Relaxed structures: Fd-3m Ca2Ta2O7(100) on P21/c TaON(100)

1 cell of Ca2Ta2O7(100) on 2 of TaON(100), with [01-1] along [011]; the film is strained by −0.6% and −3.4% in the plane and +1.5% along its normal. The learned potential PET-MAD placed the film on the substrate, for up to three pairs of terminations. DFT then relaxed up to 6 Å on each side of the interface, with the rest of the substrate held and the rest of the film rigid, and the same atoms of each slab alone.

The interface (14 Ca, 32 N, 81 O and 46 Ta atoms), relaxed in r2SCAN+rVV10:
173
Lattice="5.0313 5.1739 0 -5.0313 5.1739 0 0 0 53.76" pbc="T T F"
O 1.349 2.797 6.842
O -3.862 5.383 6.843
O 1.169 5.383 6.843
O 1.348 7.971 6.842
Ta 0.358 3.987 7.987
Ta -2.874 6.575 7.984
Ta 2.157 6.575 7.984
Ta 0.358 9.161 7.987
N -1.252 2.757 8.578
N -1.264 5.346 8.575
N 3.767 5.346 8.575
N -1.252 7.931 8.578
N 1.22 2.645 9.33
N -3.737 5.233 9.329
N 1.295 5.233 9.329
N 1.22 7.819 9.33
Ta -0.277 1.399 9.944
Ta -2.238 3.986 9.942
Ta 2.793 3.986 9.942
Ta -0.277 6.573 9.944
O -1.636 2.288 11.07
O -0.88 4.875 11.069
O 4.152 4.875 11.069
O -1.636 7.462 11.07
O 0.858 1.373 11.723
O -3.372 3.96 11.721
O 1.659 3.96 11.721
O 0.857 6.547 11.723
Ta 0.225 4.829 12.827
Ta -2.74 7.416 12.827
Ta 2.291 7.416 12.827
Ta 0.225 10.003 12.827
N -1.226 3.582 13.558
N -1.29 6.169 13.558
N 3.742 6.169 13.558
N -1.226 8.756 13.558
N 1.226 3.473 14.117
N -3.742 6.06 14.117
N 1.29 6.06 14.117
N 1.226 8.647 14.117
Ta -0.225 2.226 14.848
Ta -2.291 4.813 14.848
Ta 2.74 4.813 14.848
Ta -0.225 7.4 14.848
O -1.652 3.083 15.973
O -0.864 5.67 15.973
O 4.168 5.67 15.973
O -1.652 8.257 15.973
O 0.864 2.208 16.59
O -3.379 4.795 16.59
O 1.652 4.795 16.59
O 0.864 7.382 16.59
Ta 0.225 0.478 17.715
Ta -2.74 3.065 17.715
Ta 2.291 3.065 17.715
Ta 0.225 5.652 17.715
N -1.29 1.818 18.446
N -1.226 4.405 18.446
N 3.805 4.405 18.446
N -1.29 6.992 18.446
N 1.29 1.709 19.005
N -3.805 4.296 19.005
N 1.226 4.296 19.005
N 1.29 6.883 19.005
Ta -0.225 3.049 19.736
Ta -2.291 5.636 19.736
Ta 2.74 5.636 19.736
Ta -0.225 8.223 19.736
O 3.367 3.903 20.843
O -0.863 1.326 20.861
O -1.657 3.905 20.858
O -0.865 6.488 20.857
O 0.878 8.195 21.45
O 0.856 3.024 21.506
O -3.403 5.611 21.513
O 1.648 5.606 21.472
Ta 0.218 1.3 22.63
Ta -2.764 3.886 22.599
Ta 2.262 3.902 22.601
Ta 0.29 6.485 22.601
N 3.81 5.208 23.229
N -1.315 7.801 23.246
N -1.289 2.647 23.302
N -1.234 5.234 23.3
N 1.277 7.747 23.845
N 1.241 5.117 23.931
N 1.278 2.549 24.006
N -3.756 5.146 24.031
Ta -0.307 9.136 24.534
Ta -0.289 3.848 24.552
Ta -2.163 6.507 24.551
Ta 2.76 6.496 24.837
O -0.962 7.561 25.717
O -1.033 2.535 25.81
O 3.749 5.011 25.752
O -1.234 5.131 25.859
O 1.51 6.693 26.225
Ta -0.184 6.359 27.408
Ca -2.389 3.485 27.565
O -0.232 4.645 28.292
O -1.493 7.191 28.273
O -3.538 4.778 28.742
O 1.099 7.04 28.667
O 3.06 4.859 28.763
O -1.282 2.431 29.282
Ta 2.501 6.161 29.825
Ca -0.175 8.86 29.802
Ta -0.207 3.826 30.104
Ca -2.747 6.337 30.061
O 1.106 5.068 30.739
O 0.596 2.483 31.201
O -1.433 4.59 31.221
O 3.645 5.636 31.322
O 1.722 7.649 31.298
O -1.393 7.651 31.301
O -3.89 5.105 31.894
Ta -0.151 1.174 32.624
Ta -2.73 3.703 32.577
Ca 2.411 3.791 32.604
Ca -0.124 6.384 32.605
O -1.395 2.484 33.341
O 1.123 1.908 33.919
O -1.966 5.066 33.924
O 1.123 5.068 33.923
O 4.203 5.072 33.922
O 1.116 8.234 33.919
O -1.395 7.654 34.506
Ca -0.137 3.776 35.244
Ta -2.656 6.361 35.243
Ca 2.377 6.365 35.243
Ta -0.141 8.95 35.243
O -3.913 5.068 35.982
O -1.394 2.483 36.565
O 1.688 2.483 36.564
O 3.636 4.496 36.567
O -1.399 5.646 36.565
O 0.548 7.655 36.562
O 1.121 5.072 37.148
Ca -0.138 1.189 37.887
Ca -2.654 3.775 37.886
Ta 2.377 3.775 37.886
Ta -0.139 6.364 37.885
O -1.395 7.658 38.626
O 1.116 3.06 39.205
O -3.909 5.068 39.209
O -0.828 5.072 39.208
O 3.066 5.066 39.21
O 1.123 7.082 39.204
O -1.395 2.48 39.791
Ca -2.651 6.359 40.548
Ta 2.386 6.353 40.5
Ca -0.147 8.937 40.516
Ta -0.061 3.705 40.556
O 1.113 5.093 41.229
O 0.529 2.409 41.752
O 3.634 5.554 41.782
O -1.355 7.625 41.835
O -1.303 4.572 41.965
O 1.722 7.605 41.995
O -3.841 4.986 42.41
Ta -2.496 3.78 43.111
Ca -0.013 6.362 43.142
Ta -0.236 0.94 43.214
Ca 2.475 3.753 43.244
O -1.405 2.39 43.885
O 1.215 1.916 44.228
O 0.812 4.743 44.336
O 4.284 4.874 44.374
O -2.488 4.506 44.952
O -1.154 7.209 45.053
Ta -2.678 6.386 45.519
Ca -0.066 3.393 45.609
O 1.493 1.987 46.907

The strained slab of Fd-3m Ca2Ta2O7(100) alone (14 Ca, 49 O and 14 Ta atoms), relaxed in r2SCAN+rVV10:
77
Lattice="5.0313 5.1739 0 -5.0313 5.1739 0 0 0 34.56" pbc="T T F"
O 0.741 7.172 6.923
Ca -2.727 3.39 8.228
Ta -0.118 6.405 8.314
O -1.625 7.232 8.815
O -0.294 4.532 8.901
O -3.579 4.741 9.511
O 3.017 4.887 9.468
O 1.031 7.09 9.609
O -1.384 2.401 9.963
Ta 2.481 6.117 10.628
Ca -0.216 8.936 10.613
Ta -0.279 3.784 10.73
Ca -2.767 6.362 10.708
O 1.062 4.988 11.44
O 0.525 2.434 11.854
O -1.475 4.567 11.877
O -1.423 7.626 12.011
O 3.637 5.565 12.069
O 1.719 7.591 12.09
O -3.902 5.095 12.611
Ta -0.138 1.188 13.344
Ta -2.722 3.712 13.291
Ca 2.4 3.771 13.332
Ca -0.125 6.364 13.305
O -1.386 2.489 14.057
O 1.133 1.913 14.635
O -1.956 5.07 14.641
O 1.132 5.073 14.64
O 4.213 5.077 14.639
O 1.126 8.238 14.636
O -1.386 7.658 15.223
Ca -0.127 3.78 15.961
Ta -2.646 6.366 15.959
Ca 2.387 6.369 15.96
Ta -0.131 8.955 15.959
O -3.903 5.073 16.698
O -1.385 2.488 17.282
O 1.698 2.488 17.28
O 3.646 4.5 17.283
O -1.389 5.65 17.282
O 0.558 7.659 17.278
O 1.131 5.077 17.865
Ca -0.128 1.193 18.604
Ca -2.644 3.78 18.602
Ta 2.387 3.78 18.602
Ta -0.129 6.369 18.602
O -1.386 7.663 19.343
O 1.126 3.064 19.921
O -3.899 5.073 19.925
O -0.818 5.077 19.924
O 3.075 5.07 19.926
O 1.133 7.087 19.92
O -1.386 2.485 20.508
Ta 2.396 6.358 21.217
Ca -0.137 8.942 21.232
Ta -0.051 3.71 21.272
Ca -2.641 6.364 21.264
O 1.123 5.098 21.946
O 0.539 2.414 22.469
O 3.643 5.559 22.498
O -1.345 7.629 22.551
O -1.293 4.576 22.682
O 1.732 7.609 22.712
O -3.831 4.99 23.127
Ta -2.487 3.785 23.827
Ta -0.227 0.945 23.93
Ca -0.003 6.367 23.859
Ca 2.485 3.758 23.961
O -1.396 2.395 24.601
O 1.225 1.92 24.945
O 0.821 4.748 25.052
O 4.294 4.879 25.09
O -2.478 4.511 25.669
O -1.144 7.213 25.77
Ta -2.668 6.391 26.236
Ca -0.056 3.398 26.326
O 1.502 1.991 27.623
